Relaxed structures: InAs0.3125P0.6875/In0.75Al0.25As0.5P0.5 on In0.75Al0.25As(001)

Each layer is strained to the substrate's lattice, and an alloy is one quasirandom cell.

A superlattice of the two layers (Al6As21In42P27), relaxed in r2SCAN:
96
Lattice="8.4584 0 0 0 8.4584 0 0 0 34.9915" pbc="T T T"
In 8.385 0.04 0.709
In 4.299 0.069 0.717
In 8.432 4.19 0.73
In 4.254 4.165 0.772
As 2.114 0.041 2.17
P 6.341 0.023 2.226
P 2.108 4.185 2.176
P 6.35 4.207 2.23
In 2.117 6.302 3.622
In 6.341 6.35 3.631
In 6.314 2.109 3.699
In 2.148 2.153 3.727
P 4.241 2.11 5.196
As 8.45 2.108 5.21
As 4.23 6.348 5.174
As -0.001 6.35 5.171
In 4.228 0.035 6.703
In 4.274 4.193 6.669
In 8.413 4.237 6.71
In 0.004 8.45 6.745
P 2.124 0.003 8.181
P 6.337 0.001 8.176
As 2.124 4.225 8.174
P 6.334 4.225 8.174
In 6.346 2.118 9.626
In 6.34 6.336 9.618
In 2.112 2.076 9.672
In 2.118 6.381 9.663
P 4.242 2.114 11.085
P 8.446 2.122 11.098
P 4.243 6.338 11.077
P 8.445 6.331 11.092
In 4.228 4.232 12.528
In 4.27 8.449 12.505
In 8.415 8.457 12.518
In 0.003 4.224 12.575
P 2.142 4.23 14.017
P 6.319 4.222 14
As 2.12 8.444 14.002
P 6.336 8.455 13.983
In 6.284 2.097 15.436
In 6.324 6.35 15.426
In 2.183 2.141 15.494
In 2.137 6.303 15.521
As 8.442 2.127 16.912
P 4.253 2.022 16.999
As 8.421 6.319 16.991
As 4.271 6.431 17.059
Al 4.26 0.072 18.391
In 4.298 4.16 18.433
In 8.427 0.031 18.459
In 8.376 4.184 18.51
As 2.238 0.024 19.804
As 6.217 0.127 19.915
As 2.135 4.217 19.896
P 6.308 4.107 20.006
In 6.305 6.319 21.313
In 2.175 2.098 21.407
Al 6.296 2.152 21.38
In 2.16 6.372 21.36
P 8.35 2.121 22.63
P 8.448 6.344 22.692
P 4.349 2.132 22.84
As 4.25 6.337 22.947
In 8.391 0.018 24.076
Al 4.299 0.078 24.136
In 8.442 4.217 24.115
Al 4.252 4.16 24.185
As 2.203 0.028 25.444
P 6.25 0.017 25.48
P 2.219 4.203 25.466
P 6.243 4.217 25.497
In 6.324 2.107 26.948
In 2.181 6.313 26.944
In 6.281 6.356 26.909
In 2.125 2.148 26.987
P 8.44 2.129 28.362
As 8.438 6.326 28.39
As 4.24 2.03 28.544
As 4.256 6.43 28.575
In 8.432 0.06 29.848
In 8.386 4.162 29.892
Al 4.253 0.02 29.959
In 4.295 4.213 30.006
As 2.182 0.016 31.295
As 6.275 0.116 31.391
As 2.077 4.223 31.384
P 6.377 4.115 31.477
Al 6.342 2.152 32.846
In 6.39 6.318 32.801
In 2.122 2.099 32.888
In 2.061 6.371 32.856
P 4.352 2.135 34.203
P 8.339 2.114 34.193
As 4.244 6.331 34.295
P 8.437 6.347 34.319
